Relaxed structures: Pm-3m Ni3Si(100) on I4/mcm Cr5B3(001)

5 cells of Ni3Si(100) on 2 of Cr5B3(001), with [02-1] along [110]; the film is strained by −1.1% and −1.1% in the plane and +1.1% along its normal. The learned potential PET-MAD placed the film on the substrate, for up to three pairs of terminations. DFT then relaxed up to 6 Å on each side of the interface, with the rest of the substrate held and the rest of the film rigid, and the same atoms of each slab alone.

The interface (36 B, 60 Cr, 60 Ni and 20 Si atoms), relaxed in r2SCAN+rVV10:
176
Lattice="5.4044 5.4044 0 -5.4044 5.4044 0 0 0 40.96" pbc="T T F"
B -2.702 2.704 6.728
B 2.702 2.704 6.728
Cr -0.98 1.786 7.442
Cr 0.975 3.618 7.441
Cr -1.786 4.428 7.44
Cr 3.618 4.428 7.44
Cr -3.619 6.38 7.44
Cr 1.785 6.38 7.44
Cr -0.98 7.19 7.442
Cr 0.975 9.023 7.441
Cr 0.001 0.001 8.757
B 0.626 2.072 8.807
B -0.626 3.333 8.807
B -3.332 4.778 8.808
B 2.072 4.778 8.808
Cr 0.001 5.405 8.757
B -2.072 6.028 8.809
B 3.332 6.028 8.809
B 0.626 7.477 8.807
B -0.626 8.737 8.807
Cr -2.702 2.703 8.889
Cr 2.702 2.703 8.889
Cr -0.921 1.77 10.278
Cr 0.921 3.635 10.278
Cr -1.768 4.483 10.279
Cr 3.636 4.483 10.279
Cr -3.635 6.326 10.278
Cr 1.769 6.326 10.278
Cr -0.921 7.175 10.278
Cr 0.921 9.04 10.278
B 0.001 0.001 11.304
B -2.701 2.702 11.289
B 0.001 5.405 11.304
B -2.701 8.106 11.289
Cr 0.926 1.776 12.309
Cr -0.926 3.629 12.309
Cr -3.629 4.478 12.309
Cr 1.776 4.478 12.309
Cr -1.776 6.331 12.309
Cr 3.629 6.331 12.309
Cr 0.926 7.18 12.309
Cr -0.926 9.033 12.309
Cr 0 0 13.748
B -0.638 2.064 13.748
Cr -2.702 2.702 13.748
Cr 2.702 2.702 13.748
B 0.638 3.34 13.748
B -2.064 4.767 13.748
B 3.34 4.766 13.748
Cr 0 5.404 13.748
B -3.34 6.042 13.748
B 2.064 6.042 13.748
B -0.638 7.469 13.748
B 0.638 8.744 13.748
Cr 0.926 1.776 15.187
Cr -0.926 3.629 15.187
Cr -3.629 4.478 15.187
Cr 1.776 4.478 15.187
Cr -1.776 6.331 15.187
Cr 3.629 6.331 15.187
Cr 0.926 7.18 15.187
Cr -0.926 9.033 15.187
B 0 0 16.197
B -2.702 2.702 16.208
B 2.702 2.702 16.197
B 0 5.404 16.197
Cr -0.922 1.782 17.235
Cr 0.922 3.619 17.223
Cr -1.782 4.483 17.235
Cr 3.619 4.482 17.223
Cr -3.619 6.326 17.223
Cr 1.782 6.326 17.235
Cr -0.922 7.189 17.223
Cr 0.921 9.026 17.235
Cr 0 0 18.613
Cr 0 5.404 18.613
B 0.638 2.075 18.68
Cr -2.702 2.702 18.674
Cr 2.702 2.702 18.724
B -0.64 3.334 18.686
B -3.335 4.764 18.686
B 2.075 4.766 18.68
B -2.075 6.042 18.68
B 3.334 6.044 18.686
B 0.64 7.474 18.686
B -0.638 8.733 18.68
Cr -0.9 1.734 20.105
Cr 0.91 3.678 20.069
Cr -1.734 4.504 20.105
Cr 3.679 4.493 20.069
Cr -3.679 6.315 20.069
Cr 1.734 6.304 20.105
Cr -0.911 7.13 20.069
Cr 0.9 9.074 20.105
B -2.702 2.702 20.934
B 2.702 2.702 20.993
Ni 0 0 21.79
Ni 0 5.404 21.79
Ni 1.032 2.146 22.035
Ni 2.146 4.371 22.035
Ni -2.147 6.436 22.035
Ni -1.033 8.662 22.035
Ni -1.061 3.249 22.08
Ni -3.25 4.344 22.08
Ni 3.249 6.464 22.08
Ni 1.06 7.559 22.08
Ni -0.515 1.573 23.789
Si -2.702 2.702 23.791
Ni 2.702 2.702 23.764
Si 0.533 3.798 23.775
Ni -1.574 4.889 23.789
Si 3.798 4.87 23.775
Si -3.799 5.937 23.775
Ni 1.574 5.919 23.789
Si -0.533 7.01 23.775
Ni 0.515 9.234 23.789
Ni 1.085 2.165 25.521
Ni -1.081 3.234 25.521
Ni -3.234 4.323 25.521
Ni 2.165 4.319 25.521
Ni -2.166 6.489 25.521
Ni 3.234 6.484 25.521
Ni 1.08 7.574 25.521
Ni -1.085 8.643 25.521
Ni 0 -0.001 25.552
Ni 0 5.404 25.552
Ni -0.541 1.621 27.276
Si -2.702 2.702 27.276
Ni 2.702 2.702 27.276
Si 0.54 3.783 27.276
Ni -1.621 4.863 27.276
Si 3.783 4.863 27.276
Si -3.783 5.944 27.276
Ni 1.621 5.944 27.276
Si -0.541 7.025 27.276
Ni 0.54 9.187 27.276
Ni 0 -0.001 29.025
Ni 1.081 2.161 29.025
Ni -1.081 3.242 29.025
Ni -3.243 4.323 29.025
Ni 2.162 4.323 29.025
Ni 0 5.404 29.025
Ni -2.162 6.485 29.025
Ni 3.242 6.485 29.025
Ni 1.081 7.566 29.025
Ni -1.081 8.646 29.025
Ni -0.54 1.62 30.764
Si -2.702 2.704 30.752
Si 0.541 3.785 30.752
Ni -1.621 4.863 30.764
Si 3.784 4.866 30.752
Si -3.783 5.947 30.752
Ni 1.622 5.944 30.764
Si -0.54 7.028 30.752
Ni -2.702 8.105 30.764
Ni 0.541 9.186 30.764
Ni 0 0 32.513
Ni 1.081 2.162 32.513
Ni -1.081 3.242 32.513
Ni -3.242 4.324 32.513
Ni 2.162 4.323 32.513
Ni 0 5.404 32.513
Ni -2.162 6.485 32.513
Ni 3.243 6.485 32.513
Ni 1.081 7.566 32.513
Ni -1.081 8.647 32.513
Si -2.702 2.704 34.148
Si 0.54 3.785 34.148
Si 3.783 4.865 34.148
Si -3.783 5.946 34.148
Si -0.54 7.027 34.148
Ni -0.54 1.622 34.286
Ni 2.703 2.703 34.286
Ni -1.621 4.865 34.286
Ni 1.622 5.946 34.286
Ni 0.541 9.188 34.286

The strained slab of Pm-3m Ni3Si(100) alone (60 Ni and 20 Si atoms), relaxed in r2SCAN+rVV10:
80
Lattice="5.4044 5.4044 0 -5.4044 5.4044 0 0 0 25.6" pbc="T T F"
Ni 1.081 2.159 6.704
Ni -1.08 3.24 6.704
Ni -3.242 4.321 6.704
Ni 2.162 4.321 6.704
Ni 0 5.402 6.704
Ni -2.161 6.483 6.704
Ni 3.243 6.483 6.704
Ni 1.081 7.564 6.704
Ni -1.081 8.644 6.704
Ni 0 10.806 6.704
Si 0.541 3.781 8.343
Si 3.783 4.862 8.343
Si -3.783 5.942 8.343
Si -0.54 7.023 8.343
Si 2.703 8.104 8.343
Ni -0.541 1.619 8.385
Ni -1.621 4.861 8.385
Ni 1.621 5.942 8.385
Ni -2.702 8.104 8.385
Ni 0.54 9.185 8.385
Ni 1.081 2.159 10.115
Ni -1.081 3.24 10.116
Ni -3.243 4.321 10.115
Ni 2.162 4.321 10.116
Ni 0 5.402 10.115
Ni -2.162 6.483 10.116
Ni 3.243 6.483 10.115
Ni 1.081 7.563 10.116
Ni -1.081 8.644 10.115
Ni 0 10.806 10.116
Ni -0.54 1.618 11.861
Si 0.54 3.78 11.861
Ni -1.621 4.861 11.861
Si 3.783 4.861 11.861
Si -3.783 5.942 11.861
Ni 1.621 5.942 11.861
Si -0.54 7.023 11.861
Ni -2.702 8.104 11.861
Si 2.702 8.104 11.861
Ni 0.54 9.184 11.861
Ni 1.081 2.159 13.61
Ni -1.081 3.24 13.61
Ni -3.243 4.321 13.61
Ni 2.162 4.321 13.61
Ni 0 5.402 13.61
Ni -2.162 6.482 13.61
Ni 3.243 6.482 13.61
Ni 1.081 7.563 13.61
Ni -1.081 8.644 13.61
Ni 0 10.806 13.61
Ni -0.54 1.618 15.349
Si -2.702 2.702 15.337
Si 0.541 3.783 15.337
Ni -1.621 4.861 15.349
Si 3.784 4.864 15.337
Si -3.782 5.945 15.337
Ni 1.622 5.941 15.349
Si -0.54 7.025 15.337
Ni -2.702 8.103 15.349
Ni 0.541 9.184 15.349
Ni 1.081 2.159 17.098
Ni -1.081 3.24 17.098
Ni -3.242 4.321 17.098
Ni 2.162 4.321 17.098
Ni 0 5.402 17.098
Ni -2.162 6.483 17.098
Ni 3.243 6.483 17.098
Ni 1.081 7.564 17.098
Ni -1.08 8.645 17.098
Ni 0 10.806 17.098
Si -2.702 2.701 18.733
Si 0.541 3.782 18.733
Si 3.783 4.863 18.733
Si -3.783 5.944 18.733
Si -0.54 7.025 18.733
Ni -0.54 1.62 18.871
Ni -1.621 4.862 18.871
Ni 1.622 5.943 18.871
Ni -2.702 8.105 18.871
Ni 0.541 9.186 18.871

The interface (36 B, 60 Cr, 60 Ni and 20 Si atoms), relaxed in r2SCAN+rVV10:
176
Lattice="5.4044 5.4044 0 -5.4044 5.4044 0 0 0 40.96" pbc="T T F"
B -2.701 2.704 6.782
B 2.703 2.704 6.782
B -5.402 5.406 6.783
B 0.003 5.405 6.783
Cr -0.975 1.729 7.384
Cr 0.973 3.678 7.386
Cr -1.73 4.433 7.384
Cr 3.675 4.433 7.384
Cr -3.674 6.379 7.384
Cr 1.73 6.379 7.384
Cr -0.975 7.133 7.384
Cr 0.973 9.082 7.386
B 0.624 2.077 8.797
B -0.626 3.327 8.797
B -3.327 4.78 8.799
B 2.077 4.78 8.799
B -2.078 6.029 8.799
B 3.327 6.029 8.799
B 0.624 7.482 8.797
B -0.626 8.731 8.797
Cr 0 0.001 8.942
Cr -2.703 2.703 8.941
Cr 2.701 2.703 8.941
Cr 0 5.405 8.942
Cr -0.925 1.778 10.292
Cr 0.925 3.628 10.293
Cr -1.776 4.48 10.292
Cr 3.628 4.48 10.292
Cr -3.628 6.331 10.293
Cr 1.777 6.331 10.293
Cr -0.925 7.182 10.292
Cr 0.924 9.032 10.293
B 0 0 11.313
B -2.702 2.702 11.313
B 2.702 2.702 11.313
B 0 5.404 11.313
Cr 0.926 1.776 12.333
Cr -0.926 3.629 12.333
Cr -3.629 4.478 12.333
Cr 1.776 4.478 12.333
Cr -1.776 6.331 12.333
Cr 3.629 6.331 12.333
Cr 0.926 7.18 12.333
Cr -0.926 9.033 12.333
Cr 0 0 13.772
B -0.638 2.064 13.772
Cr -2.702 2.702 13.772
Cr 2.702 2.702 13.772
B 0.638 3.34 13.772
B -2.064 4.767 13.772
B 3.34 4.766 13.772
Cr 0 5.404 13.772
B -3.34 6.042 13.772
B 2.064 6.042 13.772
B -0.638 7.469 13.772
B 0.638 8.744 13.772
Cr 0.926 1.776 15.211
Cr -0.926 3.629 15.211
Cr -3.629 4.478 15.211
Cr 1.776 4.478 15.211
Cr -1.776 6.331 15.211
Cr 3.629 6.331 15.211
Cr 0.926 7.18 15.211
Cr -0.926 9.033 15.211
B 0 0 16.233
B -2.702 2.702 16.226
B 2.702 2.702 16.226
B 0 5.404 16.237
Cr -0.92 1.784 17.253
Cr 0.919 3.621 17.259
Cr -1.783 4.485 17.259
Cr 3.62 4.484 17.253
Cr -3.62 6.324 17.253
Cr 1.783 6.323 17.259
Cr -0.92 7.187 17.259
Cr 0.92 9.024 17.253
Cr 0 -0.001 18.693
B 0.625 2.057 18.704
Cr -2.702 2.702 18.652
Cr 2.702 2.702 18.653
B -0.628 3.35 18.716
B -3.347 4.779 18.704
B 2.054 4.776 18.717
Cr 0 5.404 18.7
B -2.054 6.032 18.717
B 3.347 6.029 18.704
B 0.628 7.457 18.716
B -0.625 8.751 18.704
Cr -0.969 1.802 20.11
Cr 0.973 3.583 20.12
Cr -1.821 4.43 20.121
Cr 3.602 4.436 20.11
Cr -3.603 6.371 20.11
Cr 1.821 6.377 20.121
Cr -0.973 7.224 20.121
Cr 0.968 9.005 20.11
Ni 2.702 2.701 21.795
Ni 2.702 8.105 21.796
Ni 0.547 1.625 21.984
Ni -0.536 3.775 22.013
Ni -3.778 4.856 21.984
Ni 1.628 4.867 22.013
Ni -1.628 5.939 22.013
Ni 3.778 5.95 21.984
Ni 0.536 7.031 22.013
Ni -0.547 9.181 21.984
Si -1.094 2.182 23.705
Ni 1.122 3.206 23.728
Ni -2.197 4.28 23.728
Si 3.22 4.309 23.705
Si 0 5.403 23.69
Si -3.221 6.496 23.705
Ni 2.196 6.525 23.728
Ni -1.123 7.599 23.728
Si 1.093 8.624 23.705
Ni -0.001 10.807 23.715
Ni -0.533 3.782 25.447
Ni 1.62 4.87 25.447
Ni -1.621 5.935 25.447
Ni 0.532 7.023 25.447
Ni 0.536 1.616 25.459
Ni -3.788 4.867 25.459
Ni 3.787 5.939 25.459
Ni -2.703 8.105 25.488
Ni 2.702 8.105 25.488
Ni -0.536 9.19 25.459
Si -1.081 2.16 27.209
Ni 1.08 3.241 27.209
Ni -2.162 4.322 27.209
Si 3.242 4.322 27.209
Si 0 5.403 27.209
Si -3.243 6.484 27.209
Ni 2.161 6.484 27.209
Ni -1.081 7.564 27.209
Si 1.081 8.645 27.209
Ni 0 10.807 27.209
Ni 0.54 1.62 28.957
Ni -0.541 3.781 28.957
Ni -3.783 4.862 28.957
Ni 1.621 4.862 28.957
Ni -1.622 5.943 28.957
Ni 3.783 5.943 28.957
Ni 0.54 7.024 28.957
Ni -2.703 8.105 28.957
Ni 2.702 8.105 28.957
Ni -0.541 9.186 28.957
Si -1.079 2.161 30.684
Ni 1.08 3.242 30.696
Ni -2.162 4.323 30.696
Si 3.245 4.322 30.684
Si 0.002 5.403 30.684
Ni 5.404 5.403 30.696
Si -3.24 6.484 30.684
Ni 2.161 6.484 30.696
Ni -1.082 7.565 30.696
Si 1.083 8.646 30.684
Ni 0.541 1.62 32.445
Ni -2.702 2.701 32.445
Ni -0.541 3.782 32.445
Ni -3.783 4.863 32.445
Ni 1.621 4.863 32.445
Ni -1.621 5.944 32.445
Ni 3.783 5.943 32.445
Ni 0.54 7.024 32.445
Ni -2.702 8.105 32.445
Ni -0.54 9.186 32.445
Si -1.079 2.16 34.08
Si 3.244 4.322 34.08
Si 0.002 5.403 34.08
Si -3.241 6.484 34.08
Si 1.083 8.646 34.08
Ni 1.082 3.241 34.218
Ni -2.161 4.322 34.218
Ni -5.403 5.403 34.218
Ni 2.163 6.484 34.218
Ni -1.08 7.565 34.218

The interface (36 B, 60 Cr, 60 Ni and 20 Si atoms), relaxed in r2SCAN+rVV10:
176
Lattice="5.4044 5.4044 0 -5.4044 5.4044 0 0 0 40.96" pbc="T T F"
B -2.702 2.704 6.783
B 2.702 2.704 6.783
Cr -0.98 1.786 7.497
Cr 0.975 3.618 7.496
Cr -1.786 4.428 7.495
Cr 3.618 4.428 7.495
Cr -3.619 6.38 7.495
Cr 1.785 6.38 7.495
Cr -0.98 7.19 7.497
Cr 0.975 9.023 7.496
Cr 0.001 0.001 8.812
Cr 0.001 5.405 8.812
B 0.626 2.072 8.863
Cr -2.702 2.703 8.944
Cr 2.702 2.703 8.944
B -0.626 3.333 8.862
B -3.332 4.778 8.863
B 2.072 4.778 8.863
B -2.072 6.028 8.864
B 3.332 6.028 8.864
B 0.626 7.477 8.863
B -0.626 8.737 8.862
Cr -0.921 1.77 10.333
Cr 0.921 3.635 10.333
Cr -1.768 4.483 10.334
Cr 3.636 4.483 10.334
Cr -3.635 6.326 10.333
Cr 1.769 6.326 10.333
Cr -0.921 7.175 10.333
Cr 0.921 9.04 10.333
B -2.701 2.702 11.344
B -2.701 8.106 11.344
B 0.001 0.001 11.359
B 0.001 5.405 11.359
Cr 0.926 1.776 12.364
Cr -0.926 3.629 12.364
Cr -3.629 4.478 12.364
Cr 1.776 4.478 12.364
Cr -1.776 6.331 12.364
Cr 3.629 6.331 12.364
Cr 0.926 7.18 12.364
Cr -0.926 9.033 12.364
Cr 0 0 13.803
B -0.638 2.064 13.803
Cr -2.702 2.702 13.803
Cr 2.702 2.702 13.803
B 0.638 3.34 13.803
B -2.064 4.767 13.803
B 3.34 4.766 13.803
Cr 0 5.404 13.803
B -3.34 6.042 13.803
B 2.064 6.042 13.803
B -0.638 7.469 13.803
B 0.638 8.744 13.803
Cr 0.926 1.776 15.242
Cr -0.926 3.629 15.242
Cr -3.629 4.478 15.242
Cr 1.776 4.478 15.242
Cr -1.776 6.331 15.242
Cr 3.629 6.331 15.242
Cr 0.926 7.18 15.242
Cr -0.926 9.033 15.242
B 0 0 16.256
B -2.702 2.702 16.253
B 2.702 2.702 16.253
B 0 5.404 16.258
Cr -0.919 1.784 17.28
Cr 0.928 3.627 17.283
Cr -1.778 4.476 17.283
Cr 3.62 4.485 17.28
Cr -3.62 6.324 17.28
Cr 1.777 6.332 17.283
Cr -0.928 7.182 17.283
Cr 0.919 9.024 17.28
Cr 0 0 18.654
B 0.638 2.068 18.739
Cr -2.702 2.702 18.726
Cr 2.702 2.702 18.726
B -0.626 3.335 18.743
B -3.336 4.766 18.739
B 2.069 4.778 18.743
Cr 0 5.404 18.663
B -2.07 6.03 18.743
B 3.336 6.042 18.739
B 0.626 7.473 18.743
B -0.639 8.74 18.739
Cr -0.916 1.743 20.145
Cr 0.94 3.662 20.138
Cr -1.743 4.464 20.138
Cr 3.661 4.488 20.145
Cr -3.661 6.32 20.145
Cr 1.742 6.344 20.138
Cr -0.94 7.147 20.138
Cr 0.915 9.065 20.145
B -2.702 2.702 20.972
B 2.702 2.702 20.972
Si 0 0 21.893
Ni 0 5.404 21.91
Ni 1.029 2.117 22.121
Ni -3.287 4.375 22.121
Ni 3.286 6.433 22.122
Ni -1.03 8.69 22.122
Si -0.988 3.274 22.178
Si 2.13 4.417 22.178
Si -2.131 6.391 22.178
Si 0.987 7.534 22.178
Ni -2.703 2.702 23.844
Ni 2.702 2.702 23.844
Ni 0.565 3.8 23.849
Ni -1.604 4.839 23.849
Ni 1.603 5.969 23.849
Ni -0.566 7.007 23.849
Ni -0.546 1.616 23.883
Ni 3.787 4.858 23.883
Ni -3.788 5.95 23.883
Ni 0.545 9.191 23.883
Ni 1.085 2.178 25.604
Si -1.076 3.233 25.629
Ni -3.226 4.318 25.604
Si 2.17 4.328 25.629
Ni -0.001 5.404 25.602
Si 5.404 5.404 25.624
Si -2.171 6.479 25.629
Ni 3.225 6.49 25.604
Si 1.075 7.574 25.629
Ni -1.087 8.63 25.604
Ni -0.541 1.621 27.358
Ni 2.702 2.701 27.358
Ni 0.54 3.782 27.358
Ni -1.622 4.863 27.358
Ni 3.783 4.863 27.358
Ni -3.784 5.944 27.358
Ni 1.621 5.944 27.358
Ni -0.541 7.025 27.358
Ni 2.702 8.106 27.358
Ni 0.54 9.187 27.358
Ni 1.08 2.161 29.107
Si -1.081 3.242 29.107
Ni -3.243 4.323 29.107
Si 2.161 4.323 29.107
Ni -0.001 5.404 29.107
Si 5.404 5.404 29.107
Si -2.162 6.485 29.107
Ni 3.242 6.485 29.107
Si 1.08 7.565 29.107
Ni -1.081 8.646 29.107
Ni -0.54 1.619 30.841
Ni 0.54 3.781 30.841
Ni -1.621 4.862 30.841
Ni 3.783 4.862 30.841
Ni -3.783 5.943 30.841
Ni 1.621 5.943 30.841
Ni -0.541 7.024 30.841
Ni -2.702 8.105 30.841
Ni 2.702 8.104 30.841
Ni 0.541 9.185 30.841
Ni 1.082 2.159 32.571
Si -1.079 3.243 32.611
Ni -3.242 4.321 32.571
Si 2.163 4.323 32.611
Si -5.403 5.404 32.611
Ni 0.001 5.402 32.571
Si -2.16 6.485 32.611
Ni 3.243 6.483 32.571
Si 1.082 7.566 32.611
Ni -1.08 8.645 32.571
Ni -0.539 1.62 34.239
Ni 0.541 3.78 34.239
Ni -1.619 4.862 34.239
Ni 3.784 4.861 34.239
Ni -3.782 5.941 34.239
Ni 1.623 5.943 34.239
Ni -0.539 7.022 34.239
Ni -2.7 8.105 34.239
Ni 2.703 8.103 34.239
Ni 0.542 9.186 34.239

The strained slab of Pm-3m Ni3Si(100) alone (60 Ni and 20 Si atoms), relaxed in r2SCAN+rVV10:
80
Lattice="5.4044 5.4044 0 -5.4044 5.4044 0 0 0 25.6" pbc="T T F"
Ni 1.078 2.159 6.673
Ni -3.245 4.321 6.673
Ni -0.002 5.402 6.673
Ni 3.24 6.483 6.673
Ni -1.083 8.644 6.673
Si -1.083 3.24 6.865
Si 2.159 4.321 6.865
Si 5.402 5.402 6.865
Si -2.164 6.483 6.865
Si 1.079 7.564 6.865
Ni -0.543 1.619 8.478
Ni 2.7 2.7 8.478
Ni 0.538 3.78 8.478
Ni -1.624 4.861 8.478
Ni 3.781 4.861 8.478
Ni -3.785 5.942 8.478
Ni 1.619 5.942 8.478
Ni -0.543 7.023 8.478
Ni 2.7 8.104 8.478
Ni 0.538 9.185 8.478
Ni 1.078 2.159 10.224
Ni -3.245 4.321 10.224
Ni -0.002 5.402 10.224
Ni 3.24 6.483 10.224
Ni -1.083 8.645 10.224
Si -1.083 3.24 10.282
Si 2.159 4.321 10.282
Si 5.402 5.402 10.282
Si -2.164 6.483 10.282
Si 1.079 7.564 10.282
Ni -0.543 1.619 11.99
Ni 2.7 2.7 11.99
Ni 0.538 3.78 11.99
Ni -1.624 4.861 11.99
Ni 3.78 4.861 11.99
Ni -3.786 5.942 11.99
Ni 1.619 5.942 11.99
Ni -0.543 7.023 11.99
Ni 2.7 8.104 11.99
Ni 0.538 9.185 11.99
Ni 1.078 2.159 13.739
Si -1.084 3.24 13.739
Ni -3.245 4.321 13.739
Si 2.159 4.321 13.739
Ni -0.003 5.402 13.739
Si 5.402 5.402 13.739
Si -2.164 6.483 13.739
Ni 3.24 6.483 13.739
Si 1.078 7.564 13.739
Ni -1.084 8.644 13.739
Ni -0.542 1.617 15.474
Ni 0.538 3.779 15.474
Ni -1.623 4.86 15.474
Ni 3.781 4.86 15.474
Ni -3.785 5.941 15.474
Ni 1.619 5.941 15.474
Ni -0.543 7.022 15.474
Ni -2.704 8.103 15.474
Ni 2.7 8.103 15.474
Ni 0.538 9.184 15.474
Ni 1.08 2.158 17.203
Si -1.081 3.241 17.244
Ni -3.244 4.319 17.203
Si 2.161 4.322 17.244
Ni -0.001 5.4 17.203
Si -2.162 6.483 17.244
Ni 3.241 6.481 17.203
Si 1.08 7.564 17.244
Ni -1.082 8.643 17.203
Si -0.001 10.807 17.244
Ni -0.541 1.618 18.872
Ni 0.539 3.778 18.872
Ni -1.622 4.86 18.872
Ni 3.782 4.859 18.872
Ni -3.784 5.939 18.872
Ni 1.621 5.941 18.872
Ni -0.541 7.02 18.872
Ni -2.703 8.103 18.872
Ni 2.701 8.101 18.872
Ni 0.54 9.184 18.872
